Relaxed structures from a DFT study of these cases:
- the etch step (*Ge)2GeCl2 + H(g) → (*Ge)GeHCl2 + *Ge• (H• breaking the Ge-Ge back bond; once the site has reacted with 1 Cl2) on Ge(100)-(2×1), with one Cl on each dimer atom
- the etch step H(g) → H (on its neighbour Ge), with the surface's Ge-Ge parted (the first reaction of H• near the Ge-Ge back bond of (*Ge)2GeCl2; once the site has reacted with 1 Cl2) on Ge(100)-(2×1), with one Cl on each dimer atom

They can include metastable forms and reference structures, such as a clean host or a free molecule. Learned potentials proposed many of the starting structures, and made any amorphous part.

A slab (Cl10Ge56H17), relaxed in r2SCAN+rVV10 with the first 32 atoms held:
83
Lattice="11.3135 0 0 0 11.3135 0 0 0 25" pbc="T T F"
H 3.676 0.848 6.005
H 9.331 0.846 6
H 4.809 1.98 6.005
H 10.467 1.982 6
H 0.846 3.674 6
H 6.505 3.676 6.005
H 1.982 4.811 6
H 7.637 4.809 6.005
H 3.674 6.503 6
H 9.333 6.505 6.005
H 4.811 7.639 6
H 10.465 7.637 6.005
H 0.848 9.333 6.005
H 6.503 9.331 6
H 1.98 10.465 6.005
H 7.639 10.467 6
Ge 2.828 0 6.937
Ge 8.485 0 6.937
Ge 0 2.828 6.937
Ge 5.657 2.828 6.937
Ge 2.828 5.657 6.937
Ge 8.485 5.657 6.937
Ge 0 8.485 6.937
Ge 5.657 8.485 6.937
Ge 1.414 1.414 8.351
Ge 7.071 1.414 8.351
Ge 4.243 4.243 8.351
Ge 9.899 4.243 8.351
Ge 1.414 7.071 8.351
Ge 7.071 7.071 8.351
Ge 4.243 9.899 8.351
Ge 9.899 9.899 8.351
Ge 5.661 0.011 9.779
Ge 11.298 0.008 9.758
Ge 2.83 2.845 9.757
Ge 8.5 2.804 9.752
Ge 0.023 5.632 9.763
Ge 5.618 5.683 9.76
Ge 2.845 8.455 9.755
Ge 8.474 8.497 9.755
Ge 7.078 4.263 11.074
Ge 9.91 7.077 11.102
Ge 1.415 9.88 11.093
Ge 9.904 1.413 11.224
Ge 4.252 1.466 11.169
Ge 1.451 4.242 11.223
Ge 7.07 9.892 11.209
Ge 4.217 7.064 11.259
Ge 8.441 5.68 12.464
Ge 0.018 8.464 12.501
Ge 2.817 11.299 12.473
Ge 0.045 2.817 12.645
Ge 5.71 2.912 12.56
Ge 5.684 8.45 12.672
Ge 8.49 11.29 12.659
Ge 2.799 5.647 12.756
Ge 9.91 4.35 13.878
Ge 1.41 1.282 14.013
Ge 7.01 1.425 13.983
Ge 6.981 6.876 14.033
Ge 9.925 9.805 13.99
Ge 4.199 9.915 13.96
Ge 4.292 4.22 14.128
Ge 1.327 7.106 14.112
Ge 5.15 0.457 15.232
Ge 3.313 2.169 15.238
Ge 8.484 2.93 15.198
Ge 8.865 7.941 15.194
Ge 10.664 6.208 15.285
Ge 2.34 9.017 15.26
Ge 0.499 10.693 15.297
Ge 4.606 5.163 16.383
Cl 9.714 1.749 16.496
Cl 7.514 4.291 16.588
Cl 2.506 5.578 16.708
Cl 5.573 7.038 16.824
Cl 5.78 0.019 17.242
Cl 8.514 8.622 17.208
Cl 2.755 2.25 17.329
Cl 2.872 8.871 17.335
Cl 10.767 5.64 17.363
Cl 0.196 10.819 17.427
H 4.946 4.195 17.499

A slab (Cl10Ge56H17, net moment 1 μB), relaxed in r2SCAN+rVV10 with the first 32 atoms held:
83
Lattice="11.3135 0 0 0 11.3135 0 0 0 25" pbc="T T F"
H 3.676 0.848 6.005
H 9.331 0.846 6
H 4.809 1.98 6.005
H 10.467 1.982 6
H 0.846 3.674 6
H 6.505 3.676 6.005
H 1.982 4.811 6
H 7.637 4.809 6.005
H 3.674 6.503 6
H 9.333 6.505 6.005
H 4.811 7.639 6
H 10.465 7.637 6.005
H 0.848 9.333 6.005
H 6.503 9.331 6
H 1.98 10.465 6.005
H 7.639 10.467 6
Ge 2.828 0 6.937
Ge 8.485 0 6.937
Ge 0 2.828 6.937
Ge 5.657 2.828 6.937
Ge 2.828 5.657 6.937
Ge 8.485 5.657 6.937
Ge 0 8.485 6.937
Ge 5.657 8.485 6.937
Ge 1.414 1.414 8.351
Ge 7.071 1.414 8.351
Ge 4.243 4.243 8.351
Ge 9.899 4.243 8.351
Ge 1.414 7.071 8.351
Ge 7.071 7.071 8.351
Ge 4.243 9.899 8.351
Ge 9.899 9.899 8.351
Ge 5.66 0.014 9.775
Ge 11.3 0.008 9.756
Ge 2.83 2.844 9.756
Ge 8.501 2.803 9.752
Ge 0.021 5.636 9.759
Ge 5.618 5.682 9.757
Ge 2.846 8.453 9.755
Ge 8.472 8.5 9.752
Ge 7.066 4.251 11.072
Ge 9.911 7.08 11.101
Ge 1.417 9.881 11.092
Ge 9.906 1.413 11.225
Ge 4.248 1.464 11.17
Ge 1.448 4.244 11.217
Ge 7.066 9.899 11.207
Ge 4.213 7.051 11.259
Ge 8.46 5.652 12.442
Ge 0.02 8.467 12.499
Ge 2.819 11.295 12.474
Ge 0.055 2.812 12.639
Ge 5.696 2.913 12.562
Ge 5.664 8.468 12.648
Ge 8.49 11.295 12.655
Ge 2.792 5.64 12.756
Ge 9.922 4.337 13.876
Ge 1.412 1.276 14.017
Ge 7.005 1.429 13.978
Ge 7.048 6.943 13.965
Ge 9.931 9.815 13.989
Ge 4.191 9.914 13.97
Ge 4.245 4.177 14.134
Ge 1.327 7.109 14.111
Ge 5.151 0.455 15.229
Ge 3.305 2.154 15.243
Ge 8.471 2.941 15.192
Ge 8.895 7.963 15.191
Ge 10.666 6.205 15.276
Ge 2.327 9.021 15.269
Ge 0.49 10.704 15.29
Ge 4.578 5.201 16.339
Cl 7.486 4.379 16.501
Cl 9.649 1.788 16.557
Cl 5.507 7.143 16.566
Cl 2.481 5.588 16.712
Cl 5.777 0.005 17.238
Cl 8.495 8.596 17.209
Cl 2.784 2.273 17.341
Cl 10.749 5.637 17.354
Cl 2.828 8.879 17.354
Cl 0.173 10.851 17.417
H 4.981 4.364 17.535

A slab (Cl10Ge56H17, net moment 1 μB), relaxed in r2SCAN+rVV10 with the first 32 atoms held:
83
Lattice="11.3135 0 0 0 11.3135 0 0 0 25" pbc="T T F"
H 3.676 0.848 6.005
H 9.331 0.846 6
H 4.809 1.98 6.005
H 10.467 1.982 6
H 0.846 3.674 6
H 6.505 3.676 6.005
H 1.982 4.811 6
H 7.637 4.809 6.005
H 3.674 6.503 6
H 9.333 6.505 6.005
H 4.811 7.639 6
H 10.465 7.637 6.005
H 0.848 9.333 6.005
H 6.503 9.331 6
H 1.98 10.465 6.005
H 7.639 10.467 6
Ge 2.828 0 6.937
Ge 8.485 0 6.937
Ge 0 2.828 6.937
Ge 5.657 2.828 6.937
Ge 2.828 5.657 6.937
Ge 8.485 5.657 6.937
Ge 0 8.485 6.937
Ge 5.657 8.485 6.937
Ge 1.414 1.414 8.351
Ge 7.071 1.414 8.351
Ge 4.243 4.243 8.351
Ge 9.899 4.243 8.351
Ge 1.414 7.071 8.351
Ge 7.071 7.071 8.351
Ge 4.243 9.899 8.351
Ge 9.899 9.899 8.351
Ge 5.659 0.009 9.739
Ge 8.484 8.474 9.741
Ge 11.296 0.021 9.755
Ge 8.511 2.815 9.757
Ge 2.801 2.852 9.777
Ge 0.026 5.634 9.778
Ge 5.631 5.671 9.756
Ge 2.846 8.464 9.755
Ge 4.236 1.422 11.123
Ge 7.072 4.244 11.093
Ge 9.906 7.062 11.13
Ge 1.415 9.899 11.087
Ge 7.073 9.899 11.136
Ge 9.92 1.436 11.239
Ge 4.223 7.048 11.239
Ge 1.414 4.243 11.297
Ge 2.778 0.027 12.481
Ge 5.724 2.794 12.489
Ge 8.417 5.691 12.5
Ge 0.054 8.459 12.484
Ge 5.614 8.568 12.577
Ge 8.532 11.229 12.578
Ge 11.256 2.872 12.774
Ge 2.886 5.612 12.773
Ge 7.01 1.254 13.898
Ge 7.129 7.234 13.91
Ge 4.113 9.922 13.962
Ge 10.034 9.878 13.967
Ge 1.484 1.411 14.066
Ge 4.454 4.131 14.085
Ge 9.691 4.35 14.094
Ge 1.349 7.074 14.069
Ge 5.131 0.393 15.235
Ge 9.017 8.093 15.241
Ge 3.434 2.263 15.315
Ge 8.226 2.749 15.348
Ge 5.908 5.732 15.35
Ge 10.713 6.222 15.317
Ge 2.273 8.992 15.28
Ge 0.568 10.807 15.28
Cl 4.33 6.542 16.546
Cl 9.765 1.885 16.555
Cl 6.579 2.819 16.829
Cl 7.543 5.685 16.844
Cl 8.578 8.888 17.188
Cl 5.602 10.911 17.175
Cl 2.915 2.742 17.344
Cl 11.233 5.743 17.347
Cl 2.582 8.797 17.405
Cl 0.291 11.026 17.407
H 5.825 8.222 18.63

A slab (Cl10Ge56H17), relaxed in r2SCAN+rVV10 with the first 32 atoms held:
83
Lattice="11.3135 0 0 0 11.3135 0 0 0 27.5" pbc="T T F"
H 3.676 0.848 6.005
H 9.331 0.846 6
H 4.809 1.98 6.005
H 10.467 1.982 6
H 0.846 3.674 6
H 6.505 3.676 6.005
H 1.982 4.811 6
H 7.637 4.809 6.005
H 3.674 6.503 6
H 9.333 6.505 6.005
H 4.811 7.639 6
H 10.465 7.637 6.005
H 0.848 9.333 6.005
H 6.503 9.331 6
H 1.98 10.465 6.005
H 7.639 10.467 6
Ge 2.828 0 6.937
Ge 8.485 0 6.937
Ge 0 2.828 6.937
Ge 5.657 2.828 6.937
Ge 2.828 5.657 6.937
Ge 8.485 5.657 6.937
Ge 0 8.485 6.937
Ge 5.657 8.485 6.937
Ge 1.414 1.414 8.351
Ge 7.071 1.414 8.351
Ge 4.243 4.243 8.351
Ge 9.899 4.243 8.351
Ge 1.414 7.071 8.351
Ge 7.071 7.071 8.351
Ge 4.243 9.899 8.351
Ge 9.899 9.899 8.351
Ge 5.661 0.011 9.779
Ge 11.299 0.008 9.758
Ge 2.83 2.845 9.757
Ge 8.5 2.804 9.752
Ge 0.023 5.632 9.763
Ge 5.618 5.683 9.76
Ge 2.845 8.455 9.755
Ge 8.474 8.497 9.755
Ge 7.078 4.262 11.074
Ge 9.91 7.077 11.102
Ge 1.415 9.88 11.093
Ge 9.904 1.413 11.224
Ge 4.252 1.466 11.169
Ge 1.451 4.242 11.223
Ge 7.07 9.892 11.209
Ge 4.217 7.064 11.259
Ge 8.441 5.68 12.464
Ge 0.018 8.464 12.502
Ge 2.817 11.299 12.473
Ge 0.045 2.817 12.645
Ge 5.71 2.911 12.56
Ge 5.684 8.45 12.672
Ge 8.49 11.29 12.659
Ge 2.799 5.647 12.756
Ge 9.91 4.35 13.878
Ge 1.409 1.282 14.013
Ge 7.01 1.425 13.983
Ge 6.981 6.875 14.033
Ge 9.925 9.805 13.99
Ge 4.199 9.915 13.96
Ge 4.292 4.22 14.128
Ge 1.327 7.106 14.112
Ge 5.15 0.457 15.232
Ge 3.313 2.169 15.238
Ge 8.484 2.93 15.198
Ge 8.865 7.941 15.194
Ge 10.664 6.208 15.286
Ge 2.34 9.017 15.26
Ge 0.499 10.693 15.297
Ge 4.606 5.162 16.384
Cl 9.714 1.749 16.496
Cl 7.514 4.291 16.588
Cl 2.506 5.578 16.708
Cl 5.573 7.037 16.825
Cl 5.78 0.019 17.242
Cl 8.514 8.622 17.208
Cl 2.755 2.25 17.329
Cl 2.873 8.871 17.335
Cl 10.767 5.64 17.363
Cl 0.196 10.819 17.427
H 4.946 4.194 17.499

A slab (Cl10Ge56H17), relaxed in r2SCAN+rVV10 with the first 32 atoms held:
83
Lattice="11.3135 0 0 0 11.3135 0 0 0 27.5" pbc="T T F"
H 3.676 0.848 6.005
H 9.331 0.846 6
H 4.809 1.98 6.005
H 10.467 1.982 6
H 0.846 3.674 6
H 6.505 3.676 6.005
H 1.982 4.811 6
H 7.637 4.809 6.005
H 3.674 6.503 6
H 9.333 6.505 6.005
H 4.811 7.639 6
H 10.465 7.637 6.005
H 0.848 9.333 6.005
H 6.503 9.331 6
H 1.98 10.465 6.005
H 7.639 10.467 6
Ge 2.828 0 6.937
Ge 8.485 0 6.937
Ge 0 2.828 6.937
Ge 5.657 2.828 6.937
Ge 2.828 5.657 6.937
Ge 8.485 5.657 6.937
Ge 0 8.485 6.937
Ge 5.657 8.485 6.937
Ge 1.414 1.414 8.351
Ge 7.071 1.414 8.351
Ge 4.243 4.243 8.351
Ge 9.899 4.243 8.351
Ge 1.414 7.071 8.351
Ge 7.071 7.071 8.351
Ge 4.243 9.899 8.351
Ge 9.899 9.899 8.351
Ge 5.662 0.013 9.777
Ge 11.293 0.008 9.76
Ge 2.837 2.845 9.751
Ge 8.493 2.805 9.756
Ge 0.024 5.633 9.768
Ge 5.619 5.683 9.765
Ge 2.841 8.452 9.753
Ge 8.476 8.498 9.758
Ge 7.068 4.255 11.088
Ge 9.9 7.068 11.112
Ge 1.404 9.869 11.087
Ge 9.894 1.411 11.226
Ge 4.256 1.471 11.164
Ge 1.475 4.249 11.219
Ge 7.085 9.912 11.207
Ge 4.219 7.069 11.26
Ge 2.816 11.295 12.444
Ge 8.434 5.666 12.486
Ge 0.004 8.462 12.51
Ge 0.065 2.811 12.612
Ge 5.691 2.913 12.583
Ge 5.691 8.472 12.653
Ge 8.484 11.305 12.695
Ge 2.822 5.643 12.775
Ge 9.96 4.34 13.863
Ge 4.217 9.952 13.937
Ge 1.411 1.269 13.975
Ge 6.994 1.449 14.026
Ge 6.966 6.887 14.019
Ge 9.914 9.797 14.015
Ge 1.339 7.11 14.105
Ge 4.294 4.207 14.191
Ge 8.515 2.962 15.197
Ge 8.853 7.912 15.206
Ge 2.375 9.023 15.225
Ge 5.119 0.489 15.28
Ge 3.25 2.178 15.266
Ge 10.69 6.205 15.292
Ge 0.512 10.682 15.296
Cl 7.674 4.593 16.392
Ge 4.726 5.252 16.41
Cl 9.636 1.807 16.614
Cl 2.599 5.613 16.678
H 5.436 6.572 16.679
Cl 2.378 2.203 17.239
Cl 8.343 8.465 17.227
Cl 5.754 0.034 17.281
Cl 3.093 8.841 17.25
Cl 10.862 5.66 17.368
Cl 0.157 10.72 17.421
Cl 5.09 3.901 18.04

A slab (Cl10Ge56H17, net moment 1 μB), relaxed in r2SCAN+rVV10 with the first 32 atoms held:
83
Lattice="11.3135 0 0 0 11.3135 0 0 0 27.5" pbc="T T F"
H 3.676 0.848 6.005
H 9.331 0.846 6
H 4.809 1.98 6.005
H 10.467 1.982 6
H 0.846 3.674 6
H 6.505 3.676 6.005
H 1.982 4.811 6
H 7.637 4.809 6.005
H 3.674 6.503 6
H 9.333 6.505 6.005
H 4.811 7.639 6
H 10.465 7.637 6.005
H 0.848 9.333 6.005
H 6.503 9.331 6
H 1.98 10.465 6.005
H 7.639 10.467 6
Ge 2.828 0 6.937
Ge 8.485 0 6.937
Ge 0 2.828 6.937
Ge 5.657 2.828 6.937
Ge 2.828 5.657 6.937
Ge 8.485 5.657 6.937
Ge 0 8.485 6.937
Ge 5.657 8.485 6.937
Ge 1.414 1.414 8.351
Ge 7.071 1.414 8.351
Ge 4.243 4.243 8.351
Ge 9.899 4.243 8.351
Ge 1.414 7.071 8.351
Ge 7.071 7.071 8.351
Ge 4.243 9.899 8.351
Ge 9.899 9.899 8.351
Ge 2.837 2.845 9.747
Ge 5.661 0.017 9.774
Ge 11.296 0.008 9.756
Ge 8.495 2.804 9.754
Ge 0.024 5.635 9.764
Ge 5.621 5.681 9.76
Ge 2.844 8.45 9.753
Ge 8.474 8.5 9.755
Ge 7.056 4.242 11.084
Ge 9.902 7.071 11.108
Ge 1.407 9.87 11.086
Ge 9.899 1.412 11.224
Ge 4.252 1.47 11.163
Ge 1.474 4.25 11.212
Ge 7.082 9.917 11.205
Ge 4.212 7.053 11.259
Ge 2.819 11.294 12.442
Ge 8.458 5.634 12.457
Ge 0.01 8.462 12.503
Ge 0.077 2.807 12.603
Ge 5.677 2.916 12.585
Ge 5.663 8.492 12.626
Ge 8.485 11.311 12.686
Ge 2.817 5.635 12.775
Ge 9.974 4.327 13.86
Ge 7.054 6.969 13.94
Ge 4.209 9.957 13.946
Ge 1.42 1.271 13.977
Ge 6.99 1.451 14.018
Ge 9.929 9.813 14.007
Ge 1.342 7.113 14.103
Ge 4.258 4.179 14.197
Ge 8.503 2.971 15.188
Ge 8.896 7.942 15.202
Ge 2.362 9.031 15.227
Ge 5.119 0.495 15.277
Ge 3.247 2.177 15.268
Ge 10.696 6.2 15.281
Ge 0.507 10.701 15.283
Cl 7.629 4.673 16.272
Ge 4.709 5.282 16.367
H 5.415 6.624 16.546
Cl 9.566 1.871 16.687
Cl 2.585 5.626 16.683
Cl 8.307 8.453 17.21
Cl 5.747 0.043 17.281
Cl 2.405 2.221 17.252
Cl 3.065 8.862 17.259
Cl 10.833 5.648 17.357
Cl 0.116 10.751 17.401
Cl 5.114 3.998 18.04

A slab (Cl10Ge56H17), relaxed in r2SCAN+rVV10 with the first 32 atoms held:
83
Lattice="11.3135 0 0 0 11.3135 0 0 0 27.5" pbc="T T F"
H 3.676 0.848 6.005
H 9.331 0.846 6
H 4.809 1.98 6.005
H 10.467 1.982 6
H 0.846 3.674 6
H 6.505 3.676 6.005
H 1.982 4.811 6
H 7.637 4.809 6.005
H 3.674 6.503 6
H 9.333 6.505 6.005
H 4.811 7.639 6
H 10.465 7.637 6.005
H 0.848 9.333 6.005
H 6.503 9.331 6
H 1.98 10.465 6.005
H 7.639 10.467 6
Ge 2.828 0 6.937
Ge 8.485 0 6.937
Ge 0 2.828 6.937
Ge 5.657 2.828 6.937
Ge 2.828 5.657 6.937
Ge 8.485 5.657 6.937
Ge 0 8.485 6.937
Ge 5.657 8.485 6.937
Ge 1.414 1.414 8.351
Ge 7.071 1.414 8.351
Ge 4.243 4.243 8.351
Ge 9.899 4.243 8.351
Ge 1.414 7.071 8.351
Ge 7.071 7.071 8.351
Ge 4.243 9.899 8.351
Ge 9.899 9.899 8.351
Ge 11.306 0.021 9.76
Ge 2.815 2.837 9.759
Ge 8.508 2.821 9.756
Ge 5.631 5.694 9.766
Ge 11.3 5.651 9.776
Ge 2.862 8.472 9.753
Ge 8.468 8.477 9.751
Ge 5.68 11.29 9.768
Ge 4.246 1.415 11.112
Ge 7.06 4.246 11.089
Ge 1.445 9.91 11.087
Ge 9.902 1.42 11.226
Ge 1.4 4.229 11.207
Ge 9.844 7.058 11.163
Ge 7.064 9.838 11.217
Ge 4.243 7.093 11.26
Ge 0.019 8.497 12.442
Ge 5.649 2.879 12.487
Ge 2.852 11.309 12.509
Ge 8.401 5.624 12.582
Ge 8.503 11.248 12.61
Ge 0.007 2.831 12.697
Ge 2.841 5.621 12.654
Ge 5.669 8.491 12.773
Ge 6.975 1.351 13.864
Ge 1.359 7.096 13.937
Ge 1.517 1.4 14.015
Ge 4.427 4.346 14.02
Ge 9.862 4.322 14.03
Ge 10.045 9.903 13.971
Ge 4.203 9.973 14.104
Ge 7.108 7.022 14.187
Ge 3.402 2.458 15.206
Ge 8.349 2.798 15.2
Ge 2.289 8.938 15.224
Ge 5.109 0.62 15.292
Ge 10.823 6.197 15.284
Ge 9.134 8.068 15.268
Ge 0.632 10.802 15.294
Cl 6.707 3.624 16.392
Ge 6.073 6.578 16.405
Cl 9.508 1.683 16.619
H 4.763 5.86 16.699
Cl 5.7 8.7 16.687
Cl 2.851 2.969 17.227
Cl 2.472 8.222 17.25
Cl 9.106 8.963 17.23
Cl 11.288 5.56 17.282
Cl 5.652 0.441 17.367
Cl 0.597 11.16 17.418
Cl 7.466 6.214 18.002

A slab (Cl10Ge56H17, net moment 1 μB), relaxed in r2SCAN+rVV10 with the first 32 atoms held:
83
Lattice="11.3135 0 0 0 11.3135 0 0 0 27.5" pbc="T T F"
H 3.676 0.848 6.005
H 9.331 0.846 6
H 4.809 1.98 6.005
H 10.467 1.982 6
H 0.846 3.674 6
H 6.505 3.676 6.005
H 1.982 4.81 6
H 7.637 4.809 6.005
H 3.674 6.503 6
H 9.333 6.505 6.005
H 4.81 7.639 6
H 10.465 7.637 6.005
H 0.848 9.333 6.005
H 6.503 9.331 6
H 1.98 10.465 6.005
H 7.639 10.467 6
Ge 2.828 0 6.937
Ge 8.485 0 6.937
Ge 0 2.828 6.937
Ge 5.657 2.828 6.937
Ge 2.828 5.657 6.937
Ge 8.485 5.657 6.937
Ge 0 8.485 6.937
Ge 5.657 8.485 6.937
Ge 1.414 1.414 8.351
Ge 7.071 1.414 8.351
Ge 4.243 4.243 8.351
Ge 9.899 4.243 8.351
Ge 1.414 7.071 8.351
Ge 7.071 7.071 8.351
Ge 4.243 9.899 8.351
Ge 9.899 9.899 8.351
Ge 5.66 0.014 9.776
Ge 11.3 0.008 9.756
Ge 2.831 2.844 9.756
Ge 8.501 2.803 9.752
Ge 0.021 5.636 9.76
Ge 5.619 5.682 9.757
Ge 2.847 8.453 9.755
Ge 8.472 8.5 9.752
Ge 7.068 4.252 11.072
Ge 9.912 7.082 11.101
Ge 1.418 9.881 11.092
Ge 9.907 1.413 11.225
Ge 4.249 1.464 11.17
Ge 1.449 4.243 11.218
Ge 7.068 9.9 11.207
Ge 4.214 7.052 11.259
Ge 8.46 5.654 12.443
Ge 0.022 8.468 12.499
Ge 2.819 11.296 12.474
Ge 0.056 2.812 12.64
Ge 5.699 2.913 12.562
Ge 5.664 8.468 12.65
Ge 8.492 11.296 12.655
Ge 2.793 5.64 12.755
Ge 9.923 4.339 13.876
Ge 1.412 1.276 14.018
Ge 7.007 1.428 13.979
Ge 7.046 6.942 13.969
Ge 9.932 9.816 13.989
Ge 4.191 9.914 13.97
Ge 4.246 4.177 14.131
Ge 1.329 7.109 14.111
Ge 5.152 0.454 15.23
Ge 3.307 2.154 15.243
Ge 8.474 2.941 15.193
Ge 8.896 7.962 15.192
Ge 10.668 6.205 15.276
Ge 2.328 9.02 15.27
Ge 0.491 10.703 15.292
Ge 4.58 5.199 16.335
Cl 7.49 4.375 16.506
Cl 9.66 1.789 16.552
Cl 5.512 7.143 16.557
Cl 2.485 5.589 16.709
Cl 5.778 0.004 17.238
Cl 8.5 8.599 17.21
Cl 2.786 2.275 17.341
Cl 10.752 5.638 17.354
Cl 2.831 8.878 17.354
Cl 0.175 10.849 17.419
H 4.984 4.365 17.532

A slab (Cl10Ge56H17, net moment 1 μB), relaxed in r2SCAN+rVV10 with the first 32 atoms held:
83
Lattice="11.3135 0 0 0 11.3135 0 0 0 27.5" pbc="T T F"
H 3.676 0.848 6.005
H 9.331 0.846 6
H 4.809 1.98 6.005
H 10.467 1.982 6
H 0.846 3.674 6
H 6.505 3.676 6.005
H 1.982 4.811 6
H 7.637 4.809 6.005
H 3.674 6.503 6
H 9.333 6.505 6.005
H 4.811 7.639 6
H 10.465 7.637 6.005
H 0.848 9.333 6.005
H 6.503 9.331 6
H 1.98 10.465 6.005
H 7.639 10.467 6
Ge 2.828 0 6.937
Ge 8.485 0 6.937
Ge 0 2.828 6.937
Ge 5.657 2.828 6.937
Ge 2.828 5.657 6.937
Ge 8.485 5.657 6.937
Ge 0 8.485 6.937
Ge 5.657 8.485 6.937
Ge 1.414 1.414 8.351
Ge 7.071 1.414 8.351
Ge 4.243 4.243 8.351
Ge 9.899 4.243 8.351
Ge 1.414 7.071 8.351
Ge 7.071 7.071 8.351
Ge 4.243 9.899 8.351
Ge 9.899 9.899 8.351
Ge 5.661 0.021 9.781
Ge 11.295 0.012 9.754
Ge 2.835 2.838 9.755
Ge 8.496 2.8 9.754
Ge 0.02 5.639 9.753
Ge 5.628 5.68 9.76
Ge 2.852 8.449 9.752
Ge 8.463 8.506 9.753
Ge 7.07 4.247 11.088
Ge 9.899 7.076 11.09
Ge 1.419 9.883 11.074
Ge 9.885 1.398 11.23
Ge 4.253 1.47 11.188
Ge 1.443 4.236 11.198
Ge 7.058 9.904 11.219
Ge 4.238 7.066 11.258
Ge 8.482 5.637 12.452
Ge 11.302 8.496 12.465
Ge 2.833 11.268 12.467
Ge 0.049 2.798 12.61
Ge 5.696 2.929 12.601
Ge 2.812 5.633 12.704
Ge 5.681 8.477 12.685
Ge 8.465 11.293 12.691
Ge 9.944 4.307 13.879
Ge 1.411 1.263 13.957
Ge 6.988 1.442 14.039
Ge 7.071 6.921 13.985
Ge 1.338 7.125 13.989
Ge 9.913 9.797 14.022
Ge 4.191 9.925 14.02
Ge 4.24 4.229 14.169
Ge 3.231 2.228 15.211
Ge 8.457 2.979 15.229
Ge 10.778 6.166 15.233
Ge 8.948 7.892 15.231
Ge 2.279 8.996 15.245
Ge 5.085 0.51 15.289
Ge 0.485 10.725 15.278
Ge 4.235 5.521 16.298
Cl 5.384 7.381 16.308
Cl 7.431 4.494 16.4
H 2.765 5.942 16.396
Cl 9.571 1.861 16.673
Cl 2.406 2.556 17.181
Cl 11.269 5.562 17.241
Cl 5.604 0.023 17.318
Cl 8.554 8.457 17.271
Cl 2.539 8.563 17.345
Cl 0.217 10.933 17.403
Cl 4.747 4.696 18.197

A slab (Cl10Ge56H17, net moment 1 μB), relaxed in r2SCAN+rVV10 with the first 32 atoms held:
83
Lattice="11.3135 0 0 0 11.3135 0 0 0 27.5" pbc="T T F"
H 3.676 0.848 6.005
H 9.331 0.846 6
H 4.809 1.98 6.005
H 10.467 1.982 6
H 0.846 3.674 6
H 6.505 3.676 6.005
H 1.982 4.811 6
H 7.637 4.809 6.005
H 3.674 6.503 6
H 9.333 6.505 6.005
H 4.811 7.639 6
H 10.465 7.637 6.005
H 0.848 9.333 6.005
H 6.503 9.331 6
H 1.98 10.465 6.005
H 7.639 10.467 6
Ge 2.828 0 6.937
Ge 8.485 0 6.937
Ge 0 2.828 6.937
Ge 5.657 2.828 6.937
Ge 2.828 5.657 6.937
Ge 8.485 5.657 6.937
Ge 0 8.485 6.937
Ge 5.657 8.485 6.937
Ge 1.414 1.414 8.351
Ge 7.071 1.414 8.351
Ge 4.243 4.243 8.351
Ge 9.899 4.243 8.351
Ge 1.414 7.071 8.351
Ge 7.071 7.071 8.351
Ge 4.243 9.899 8.351
Ge 9.899 9.899 8.351
Ge 11.305 0.013 9.756
Ge 2.814 2.841 9.752
Ge 8.511 2.812 9.751
Ge 5.632 5.695 9.756
Ge 11.299 5.654 9.776
Ge 2.861 8.467 9.755
Ge 8.469 8.483 9.755
Ge 5.678 11.292 9.76
Ge 4.233 1.402 11.102
Ge 7.063 4.246 11.072
Ge 1.432 9.895 11.092
Ge 9.9 1.406 11.225
Ge 1.413 4.245 11.206
Ge 9.849 7.065 11.17
Ge 7.07 9.864 11.217
Ge 4.262 7.1 11.259
Ge 5.662 2.853 12.443
Ge 0.017 8.495 12.474
Ge 2.846 11.292 12.498
Ge 8.401 5.616 12.562
Ge 2.844 5.65 12.648
Ge 8.502 11.256 12.637
Ge 0.017 2.822 12.654
Ge 5.673 8.52 12.755
Ge 6.977 1.389 13.876
Ge 1.497 1.381 13.988
Ge 4.366 4.263 13.964
Ge 9.885 4.307 13.978
Ge 1.398 7.122 13.97
Ge 10.037 9.901 14.018
Ge 7.137 7.068 14.132
Ge 4.203 9.984 14.111
Ge 3.351 2.414 15.192
Ge 8.373 2.839 15.192
Ge 10.859 6.161 15.23
Ge 9.159 8.007 15.243
Ge 5.109 0.645 15.276
Ge 2.293 8.985 15.269
Ge 0.61 10.822 15.292
Ge 6.112 6.734 16.336
Cl 6.933 3.825 16.498
Cl 9.523 1.66 16.558
Cl 4.167 5.804 16.554
Cl 5.723 8.829 16.712
Cl 2.716 2.815 17.21
Cl 11.308 5.535 17.238
Cl 9.038 8.526 17.342
Cl 5.677 0.562 17.354
Cl 2.434 8.479 17.353
Cl 0.463 11.138 17.419
H 6.943 6.327 17.535
